Relaxed structures: I-42d CuAlSe2(101) on P63mc CdSe(11-20)

3 cells of CuAlSe2(101) on 2 of CdSe(11-20), with [11-1] along [0001]; the film is strained by +4.1% and −1.7% in the plane and −0.8% along its normal. The learned potential PET-MAD placed the film on the substrate, for up to three pairs of terminations. DFT then relaxed up to 6 Å on each side of the interface, with the rest of the substrate held and the rest of the film rigid, and the same atoms of each slab alone.

The interface (30 Al, 44 Cd, 30 Cu and 104 Se atoms), relaxed in r2SCAN+rVV10:
208
Lattice="7.0487 0 0 0 14.9942 0 0 0 60.48" pbc="T T F"
Se 0.739 2.359 6.559
Se 4.264 5.131 6.56
Se 0.739 9.856 6.559
Se 4.264 12.628 6.56
Cd 3.142 2.926 7.256
Cd 6.669 4.565 7.254
Cd 3.142 10.423 7.256
Cd 6.669 12.062 7.254
Cd 7.027 1.241 8.801
Cd 3.5 6.252 8.8
Cd 7.027 8.738 8.801
Cd 3.5 13.749 8.8
Se 4.348 1.275 8.896
Se 0.823 6.218 8.894
Se 4.348 8.772 8.896
Se 0.823 13.715 8.894
Se 0.837 2.482 11.009
Se 4.361 5.013 11.01
Se 0.837 9.98 11.009
Se 4.361 12.511 11.01
Cd 3.493 2.511 11.075
Cd 7.017 4.984 11.076
Cd 3.493 10.008 11.075
Cd 7.017 12.481 11.076
Se 4.394 1.25 13.196
Cd 7.047 1.25 13.196
Se 0.87 6.248 13.196
Cd 3.523 6.248 13.196
Se 4.394 8.747 13.196
Cd 7.047 8.747 13.196
Se 0.87 13.745 13.196
Cd 3.523 13.745 13.196
Se 0.87 2.499 15.36
Cd 3.523 2.499 15.36
Se 4.394 4.998 15.36
Cd 7.047 4.998 15.36
Se 0.87 9.996 15.36
Cd 3.523 9.996 15.36
Se 4.394 12.495 15.36
Cd 7.047 12.495 15.36
Se 4.394 1.25 17.524
Cd 7.047 1.25 17.524
Se 0.87 6.248 17.524
Cd 3.523 6.248 17.524
Se 4.394 8.747 17.524
Cd 7.047 8.747 17.524
Se 0.87 13.745 17.524
Cd 3.523 13.745 17.524
Se 0.87 2.499 19.688
Cd 3.523 2.499 19.688
Se 4.394 4.998 19.688
Cd 7.047 4.998 19.688
Se 0.87 9.996 19.688
Cd 3.523 9.996 19.688
Se 4.394 12.495 19.688
Cd 7.047 12.495 19.688
Se 4.394 1.25 21.853
Cd 7.047 1.25 21.853
Se 0.87 6.248 21.853
Cd 3.523 6.248 21.853
Se 4.394 8.747 21.853
Cd 7.047 8.747 21.853
Se 0.87 13.745 21.853
Cd 3.523 13.745 21.853
Cd 7.024 4.827 23.906
Se 4.384 4.868 23.88
Se 0.929 10.138 23.897
Cd 3.579 10.13 23.946
Cd 3.444 2.404 24.03
Cd 0.024 12.627 24.108
Se 4.408 12.641 24.133
Se 0.797 2.322 24.157
Cd 3.497 6.269 25.91
Cd 0.149 8.678 25.935
Se 0.847 6.144 25.981
Se 4.535 8.731 25.955
Se 4.274 1.373 26.316
Se 0.877 13.753 26.387
Cd 3.529 13.86 26.354
Cd 6.916 1.264 26.468
Cd 3.462 10.178 27.829
Cd 6.709 5.19 28.12
Se 4.129 5.345 28.204
Se 1.043 9.435 28.237
Cd 0.269 11.908 28.21
Cd 3.329 2.922 28.352
Se 4.688 12.461 28.443
Se 0.618 2.756 28.608
Se 4.415 1.331 30.165
Se 6.628 6.777 30.384
Se 1.738 12.046 30.511
Al 6.629 2.083 30.736
Al 4.088 12.161 30.828
Se 0.801 0.165 31.335
Se 3.057 5.075 31.338
Se 5.359 10.162 31.26
Al 1.461 6.723 31.781
Al 3.033 0.682 32.029
Al 5.295 5.643 32.014
Al 0.525 10.717 32.035
Se 6.523 3.648 32.592
Se 1.963 8.837 32.666
Se 4.296 13.704 32.66
Cu 1.748 4.281 33.166
Cu 4.33 9.243 33.219
Cu 6.624 14.227 33.188
Se 2.99 2.225 33.884
Se 5.374 7.165 33.884
Se 0.661 12.183 33.93
Cu 0.688 7.686 34.351
Cu 3 12.686 34.435
Cu 5.31 2.663 34.458
Se 6.571 0.697 35.119
Se 1.869 5.699 35.131
Se 4.225 10.699 35.129
Al 1.822 1.168 35.723
Al 4.171 6.166 35.723
Al 6.521 11.164 35.723
Se 5.401 4.194 36.346
Se 0.702 9.192 36.346
Se 3.052 14.19 36.346
Al 0.662 4.683 36.941
Al 3.011 9.681 36.941
Al 5.361 14.679 36.941
Se 1.852 2.686 37.576
Se 4.201 7.684 37.576
Se 6.551 12.682 37.576
Cu 4.168 3.167 38.161
Cu 6.518 8.166 38.161
Cu 1.819 13.164 38.161
Se 5.384 1.175 38.817
Se 0.685 6.173 38.817
Se 3.035 11.171 38.817
Cu 0.651 1.648 39.407
Cu 3.001 6.646 39.407
Cu 5.351 11.645 39.407
Se 4.258 4.673 40.055
Se 6.608 9.671 40.055
Se 1.909 14.669 40.055
Al 4.218 0.148 40.659
Al 6.568 5.146 40.659
Al 1.869 10.144 40.659
Se 0.749 3.174 41.282
Se 3.099 8.172 41.282
Se 5.449 13.171 41.282
Al 3.059 3.663 41.877
Al 5.408 8.661 41.877
Al 0.709 13.659 41.877
Se 4.248 1.666 42.513
Se 6.598 6.664 42.513
Se 1.899 11.662 42.513
Cu 6.565 2.148 43.098
Cu 1.866 7.146 43.098
Cu 4.216 12.144 43.098
Se 0.732 0.155 43.753
Se 3.082 5.153 43.753
Se 5.432 10.151 43.753
Cu 3.048 0.629 44.343
Cu 5.398 5.627 44.343
Cu 0.699 10.625 44.343
Se 6.655 3.653 44.991
Se 1.956 8.651 44.991
Se 4.306 13.649 44.991
Al 1.916 4.126 45.595
Al 4.266 9.124 45.595
Al 6.615 14.123 45.595
Se 3.146 2.155 46.218
Se 5.496 7.153 46.218
Se 0.797 12.151 46.218
Al 5.455 2.643 46.814
Al 0.756 7.641 46.814
Al 3.106 12.639 46.814
Se 6.645 0.646 47.449
Se 1.946 5.644 47.449
Se 4.295 10.643 47.449
Cu 1.913 1.128 48.034
Cu 4.263 6.126 48.034
Cu 6.612 11.124 48.034
Se 5.479 4.133 48.69
Se 0.779 9.131 48.69
Se 3.129 14.129 48.69
Cu 0.729 4.619 49.287
Cu 3.078 9.617 49.287
Cu 5.428 14.615 49.287
Se 1.967 2.641 49.916
Se 4.317 7.639 49.916
Se 6.666 12.637 49.916
Al 4.253 3.15 50.524
Al 6.602 8.149 50.524
Al 1.903 13.147 50.524
Se 5.536 1.199 51.111
Se 0.837 6.197 51.111
Se 3.187 11.195 51.111
Al 0.795 1.728 51.859
Al 3.145 6.726 51.859
Al 5.494 11.724 51.859
Se 4.434 4.697 52.352
Se 6.784 9.695 52.352
Se 2.085 14.693 52.352
Cu 7.006 4.622 52.587
Cu 2.307 9.62 52.587
Cu 4.657 14.618 52.587
Cu 2.502 3.783 53.145
Cu 4.852 8.781 53.145
Cu 0.153 13.779 53.145
Se 0.604 2.85 53.923
Se 2.953 7.848 53.923
Se 5.303 12.846 53.923

The strained slab of I-42d CuAlSe2(101) alone (30 Al, 30 Cu and 60 Se atoms), relaxed in r2SCAN+rVV10:
120
Lattice="7.0487 0 0 0 14.9942 0 0 0 38.4" pbc="T T F"
Se 4.298 1.611 7.361
Se 6.648 6.609 7.362
Se 1.949 11.607 7.362
Se 0.786 0.094 8.296
Se 3.135 5.091 8.296
Se 5.485 10.089 8.296
Al 6.199 1.733 8.656
Al 1.5 6.731 8.657
Al 3.85 11.729 8.657
Al 2.987 0.691 9.07
Al 5.335 5.689 9.071
Al 0.637 10.687 9.072
Se 6.617 3.737 9.832
Se 1.918 8.735 9.832
Se 4.267 13.733 9.832
Cu 1.924 4.306 10.204
Cu 4.274 9.305 10.205
Cu 6.623 14.303 10.205
Se 2.99 2.189 10.979
Se 5.339 7.187 10.979
Se 0.64 12.186 10.979
Cu 5.316 2.643 11.534
Cu 0.617 7.64 11.534
Cu 2.966 12.639 11.535
Se 6.584 0.677 12.224
Se 1.885 5.675 12.224
Se 4.234 10.673 12.224
Al 1.829 1.161 12.824
Al 4.178 6.159 12.824
Al 6.528 11.158 12.824
Se 5.409 4.188 13.447
Se 0.709 9.186 13.447
Se 3.059 14.184 13.447
Al 0.669 4.676 14.043
Al 3.019 9.674 14.043
Al 5.368 14.672 14.043
Se 1.859 2.679 14.678
Se 4.208 7.678 14.678
Se 6.558 12.676 14.678
Cu 4.176 3.161 15.263
Cu 6.525 8.159 15.263
Cu 1.826 13.157 15.263
Se 5.392 1.168 15.919
Se 0.693 6.166 15.919
Se 3.042 11.164 15.919
Cu 0.659 1.642 16.508
Cu 3.008 6.64 16.508
Cu 5.358 11.638 16.508
Se 4.266 4.667 17.157
Se 6.615 9.665 17.157
Se 1.916 14.663 17.157
Al 4.226 0.142 17.761
Al 6.575 5.14 17.761
Al 1.876 10.138 17.761
Se 0.756 3.168 18.384
Se 3.106 8.166 18.384
Se 5.456 13.164 18.384
Al 3.066 3.657 18.979
Al 5.415 8.655 18.979
Al 0.716 13.653 18.979
Se 4.255 1.66 19.615
Se 6.605 6.658 19.615
Se 1.906 11.656 19.615
Cu 6.572 2.142 20.2
Cu 1.873 7.14 20.2
Cu 4.223 12.138 20.2
Se 0.74 0.149 20.855
Se 3.089 5.147 20.855
Se 5.439 10.145 20.855
Cu 3.055 0.622 21.445
Cu 5.405 5.62 21.445
Cu 0.706 10.618 21.445
Se 6.662 3.647 22.093
Se 1.963 8.645 22.093
Se 4.313 13.643 22.093
Al 1.923 4.12 22.697
Al 4.273 9.118 22.697
Al 6.622 14.116 22.697
Se 3.153 2.148 23.32
Se 5.503 7.147 23.32
Se 0.804 12.145 23.32
Al 5.462 2.637 23.916
Al 0.763 7.635 23.916
Al 3.113 12.633 23.916
Se 6.652 0.64 24.551
Se 1.953 5.638 24.551
Se 4.303 10.636 24.551
Cu 1.92 1.122 25.136
Cu 4.27 6.12 25.136
Cu 6.62 11.118 25.136
Se 5.486 4.127 25.791
Se 0.787 9.125 25.791
Se 3.136 14.123 25.791
Cu 0.736 4.612 26.389
Cu 3.086 9.61 26.389
Cu 5.435 14.608 26.389
Se 1.974 2.635 27.018
Se 4.324 7.633 27.018
Se 6.673 12.631 27.018
Al 4.26 3.144 27.625
Al 6.609 8.142 27.625
Al 1.91 13.14 27.625
Se 5.544 1.193 28.213
Se 0.845 6.191 28.213
Se 3.194 11.189 28.213
Al 0.802 1.722 28.96
Al 3.152 6.72 28.96
Al 5.501 11.718 28.96
Se 4.442 4.691 29.453
Se 6.791 9.689 29.453
Se 2.092 14.687 29.453
Cu 7.013 4.615 29.689
Cu 2.314 9.613 29.689
Cu 4.664 14.611 29.689
Cu 2.51 3.777 30.246
Cu 4.859 8.775 30.246
Cu 0.16 13.773 30.246
Se 0.611 2.844 31.024
Se 2.96 7.842 31.024
Se 5.31 12.84 31.024

The interface (30 Al, 44 Cd, 30 Cu and 104 Se atoms), relaxed in r2SCAN+rVV10:
208
Lattice="7.0487 0 0 0 14.9942 0 0 0 60.48" pbc="T T F"
Se 0.739 2.359 6.619
Se 4.264 5.131 6.619
Se 0.739 9.856 6.619
Se 4.264 12.628 6.619
Cd 3.142 2.926 7.316
Cd 6.669 4.565 7.314
Cd 3.142 10.423 7.316
Cd 6.669 12.062 7.314
Cd 7.027 1.241 8.861
Cd 3.5 6.252 8.86
Cd 7.027 8.738 8.861
Cd 3.5 13.749 8.86
Se 4.348 1.275 8.955
Se 0.823 6.218 8.954
Se 4.348 8.772 8.955
Se 0.823 13.715 8.954
Se 0.837 2.482 11.068
Cd 3.493 2.511 11.135
Se 4.361 5.013 11.069
Cd 7.017 4.984 11.136
Se 0.837 9.98 11.068
Cd 3.493 10.008 11.135
Se 4.361 12.511 11.069
Cd 7.017 12.481 11.136
Se 4.394 1.25 13.255
Cd 7.047 1.25 13.255
Se 0.87 6.248 13.255
Cd 3.523 6.248 13.255
Se 4.394 8.747 13.255
Cd 7.047 8.747 13.255
Se 0.87 13.745 13.255
Cd 3.523 13.745 13.255
Se 0.87 2.499 15.42
Cd 3.523 2.499 15.42
Se 4.394 4.998 15.42
Cd 7.047 4.998 15.42
Se 0.87 9.996 15.42
Cd 3.523 9.996 15.42
Se 4.394 12.495 15.42
Cd 7.047 12.495 15.42
Se 4.394 1.25 17.584
Cd 7.047 1.25 17.584
Se 0.87 6.248 17.584
Cd 3.523 6.248 17.584
Se 4.394 8.747 17.584
Cd 7.047 8.747 17.584
Se 0.87 13.745 17.584
Cd 3.523 13.745 17.584
Se 0.87 2.499 19.748
Cd 3.523 2.499 19.748
Se 4.394 4.998 19.748
Cd 7.047 4.998 19.748
Se 0.87 9.996 19.748
Cd 3.523 9.996 19.748
Se 4.394 12.495 19.748
Cd 7.047 12.495 19.748
Se 4.394 1.25 21.912
Cd 7.047 1.25 21.912
Se 0.87 6.248 21.912
Cd 3.523 6.248 21.912
Se 4.394 8.747 21.912
Cd 7.047 8.747 21.912
Se 0.87 13.745 21.912
Cd 3.523 13.745 21.912
Cd 3.435 2.472 24.036
Cd 6.997 4.87 23.974
Se 4.351 4.95 24.02
Se 0.89 10.11 23.99
Cd 3.544 10.084 24.02
Se 4.42 12.58 24.142
Se 0.798 2.386 24.168
Cd 0.032 12.622 24.167
Cd 7.015 8.676 25.984
Se 0.752 6.183 26.092
Cd 3.378 6.275 26.084
Se 4.38 8.744 26.137
Se 4.324 1.333 26.245
Se 0.959 13.828 26.364
Cd 3.628 13.804 26.383
Cd 6.965 1.331 26.496
Cd 3.475 10.372 27.973
Cd 3.143 2.776 28.092
Cd 6.693 5.025 28.186
Se 0.956 9.618 28.208
Se 4.093 5.214 28.341
Cd 0.238 12.143 28.269
Se 4.716 12.6 28.529
Se 0.594 2.645 28.669
Cu 6.813 9.106 30.227
Se 4.401 1.607 30.317
Se 6.735 6.78 30.346
Cu 4.019 3.889 30.458
Se 2.016 11.883 30.506
Cu 1.279 13.936 30.812
Cu 6.472 2.676 30.889
Cu 4.31 12.62 30.961
Cu 1.615 7.417 31.471
Se 5.617 10.577 31.674
Se 3.257 5.632 31.821
Se 0.85 0.845 31.874
Al 3.263 1.095 32.32
Al 5.612 6.073 32.307
Al 0.825 11.099 32.384
Se 6.791 4.048 32.885
Se 4.444 14.035 32.908
Se 2.109 9.127 32.977
Al 4.44 9.563 33.545
Al 2.044 4.535 33.578
Al 6.721 14.572 33.567
Se 3.271 2.568 34.217
Se 5.604 7.57 34.192
Se 0.877 12.601 34.24
Cu 5.583 3.087 34.743
Cu 0.857 8.068 34.756
Cu 3.212 13.074 34.754
Se 6.735 1.07 35.426
Se 2.036 6.068 35.426
Se 4.385 11.066 35.426
Cu 2.002 1.544 36.015
Cu 4.351 6.542 36.015
Cu 6.701 11.54 36.015
Se 5.609 4.568 36.664
Se 0.91 9.566 36.664
Se 3.259 14.564 36.664
Al 5.569 0.043 37.268
Al 0.87 5.041 37.268
Al 3.219 10.04 37.268
Se 2.1 3.07 37.891
Se 4.449 8.068 37.891
Se 6.799 13.066 37.891
Al 4.409 3.558 38.486
Al 6.758 8.556 38.486
Al 2.059 13.554 38.486
Se 5.599 1.561 39.122
Se 0.899 6.559 39.122
Se 3.249 11.557 39.122
Cu 0.867 2.043 39.707
Cu 3.216 7.041 39.707
Cu 5.566 12.039 39.707
Se 2.083 0.05 40.362
Se 4.432 5.048 40.362
Se 6.782 10.046 40.362
Cu 4.398 0.524 40.952
Cu 6.748 5.522 40.952
Cu 2.049 10.52 40.952
Se 0.957 3.548 41.6
Se 3.307 8.546 41.6
Se 5.656 13.545 41.6
Al 3.266 4.022 42.204
Al 5.616 9.02 42.204
Al 0.917 14.018 42.204
Se 4.496 2.05 42.827
Se 6.846 7.048 42.827
Se 2.147 12.046 42.827
Al 6.806 2.539 43.423
Al 2.106 7.537 43.423
Al 4.456 12.535 43.423
Se 0.947 0.542 44.058
Se 3.296 5.54 44.058
Se 5.646 10.538 44.058
Cu 3.264 1.024 44.643
Cu 5.613 6.022 44.643
Cu 0.914 11.02 44.643
Se 6.829 4.029 45.298
Se 2.13 9.027 45.298
Se 4.48 14.025 45.298
Cu 2.096 4.502 45.888
Cu 4.446 9.501 45.888
Cu 6.795 14.499 45.888
Se 3.354 2.529 46.536
Se 5.703 7.527 46.536
Se 1.004 12.525 46.536
Al 5.663 3.002 47.14
Al 0.964 8 47.14
Al 3.313 12.998 47.14
Se 6.893 1.03 47.763
Se 2.194 6.029 47.763
Se 4.544 11.027 47.763
Al 2.154 1.519 48.359
Al 4.503 6.517 48.359
Al 6.853 11.515 48.359
Se 5.684 4.529 48.978
Se 0.985 9.527 48.978
Se 3.334 14.525 48.978
Cu 0.946 4.969 49.612
Cu 3.296 9.967 49.612
Cu 5.645 14.965 49.612
Se 2.191 2.998 50.235
Se 4.541 7.996 50.235
Se 6.891 12.994 50.235
Cu 4.49 3.659 50.904
Cu 6.839 8.657 50.904
Cu 2.14 13.655 50.904
Se 5.719 1.609 51.369
Se 1.02 6.607 51.369
Se 3.37 11.605 51.369
Al 1.013 1.998 52.119
Al 3.363 6.997 52.119
Al 5.712 11.995 52.119
Al 4.445 0.085 52.632
Al 6.794 5.083 52.632
Al 2.095 10.081 52.632
Se 2.112 0.014 52.886
Se 4.462 5.012 52.886
Se 6.812 10.01 52.886
Se 0.913 3.546 53.873
Se 3.263 8.544 53.873
Se 5.612 13.542 53.873

The strained slab of I-42d CuAlSe2(101) alone (30 Al, 30 Cu and 60 Se atoms), relaxed in r2SCAN+rVV10:
120
Lattice="7.0487 0 0 0 14.9942 0 0 0 38.4" pbc="T T F"
Se 4.321 1.657 7.366
Se 6.671 6.655 7.366
Se 1.971 11.653 7.366
Cu 3.786 3.714 8.062
Cu 6.136 8.712 8.063
Cu 1.436 13.711 8.063
Cu 6.065 2.481 8.672
Cu 1.366 7.478 8.672
Cu 3.714 12.477 8.672
Se 0.862 0.729 8.932
Se 3.212 5.727 8.932
Se 5.561 10.725 8.932
Al 3.257 1.126 9.408
Al 5.607 6.124 9.408
Al 0.907 11.122 9.408
Se 6.774 4.123 10.169
Se 2.075 9.121 10.169
Se 4.425 14.119 10.169
Al 2.068 4.566 10.726
Al 4.417 9.564 10.726
Al 6.767 14.562 10.726
Se 3.223 2.562 11.363
Se 5.573 7.56 11.363
Se 0.874 12.558 11.363
Cu 5.522 3.054 11.935
Cu 0.823 8.052 11.935
Cu 3.172 13.05 11.935
Se 6.727 1.066 12.597
Se 2.028 6.064 12.597
Se 4.377 11.062 12.597
Cu 1.994 1.54 13.186
Cu 4.343 6.538 13.186
Cu 6.693 11.536 13.186
Se 5.601 4.565 13.835
Se 0.902 9.563 13.835
Se 3.251 14.561 13.835
Al 5.561 0.04 14.438
Al 0.862 5.038 14.438
Al 3.211 10.036 14.438
Se 2.092 3.066 15.061
Se 4.441 8.064 15.061
Se 6.791 13.062 15.061
Al 4.401 3.555 15.657
Al 6.75 8.553 15.657
Al 2.051 13.551 15.657
Se 5.591 1.558 16.292
Se 0.891 6.556 16.292
Se 3.241 11.554 16.292
Cu 0.859 2.04 16.877
Cu 3.208 7.038 16.877
Cu 5.558 12.036 16.877
Se 2.075 0.047 17.533
Se 4.424 5.045 17.533
Se 6.774 10.043 17.533
Cu 4.39 0.52 18.122
Cu 6.74 5.519 18.122
Cu 2.041 10.517 18.122
Se 0.949 3.545 18.771
Se 3.299 8.543 18.771
Se 5.648 13.541 18.771
Al 3.258 4.018 19.375
Al 5.608 9.016 19.375
Al 0.909 14.014 19.375
Se 4.488 2.047 19.998
Se 6.838 7.045 19.998
Se 2.139 12.043 19.998
Al 6.798 2.535 20.593
Al 2.098 7.533 20.593
Al 4.448 12.531 20.593
Se 0.939 0.538 21.229
Se 3.288 5.536 21.229
Se 5.638 10.534 21.229
Cu 3.256 1.02 21.814
Cu 5.605 6.018 21.814
Cu 0.906 11.016 21.814
Se 6.821 4.025 22.469
Se 2.122 9.023 22.469
Se 4.471 14.021 22.469
Cu 2.088 4.499 23.059
Cu 4.438 9.497 23.059
Cu 6.787 14.495 23.059
Se 3.346 2.525 23.707
Se 5.695 7.523 23.707
Se 0.996 12.521 23.707
Al 5.655 2.999 24.311
Al 0.956 7.997 24.311
Al 3.305 12.995 24.311
Se 6.885 1.027 24.934
Se 2.186 6.025 24.934
Se 4.535 11.023 24.934
Al 2.146 1.515 25.53
Al 4.495 6.513 25.53
Al 6.845 11.511 25.53
Se 5.676 4.526 26.149
Se 0.977 9.524 26.149
Se 3.326 14.522 26.149
Cu 0.938 4.965 26.783
Cu 3.288 9.963 26.783
Cu 5.637 14.962 26.783
Se 2.183 2.995 27.405
Se 4.533 7.993 27.405
Se 6.883 12.991 27.405
Cu 4.482 3.656 28.074
Cu 6.831 8.654 28.074
Cu 2.132 13.652 28.074
Se 5.711 1.606 28.539
Se 1.012 6.604 28.539
Se 3.362 11.602 28.539
Al 1.005 1.995 29.29
Al 3.355 6.993 29.29
Al 5.704 11.991 29.29
Al 4.437 0.081 29.803
Al 6.786 5.079 29.803
Al 2.087 10.078 29.803
Se 2.104 0.011 30.057
Se 4.454 5.009 30.057
Se 6.804 10.007 30.057
Se 0.905 3.542 31.043
Se 3.255 8.54 31.043
Se 5.604 13.538 31.043
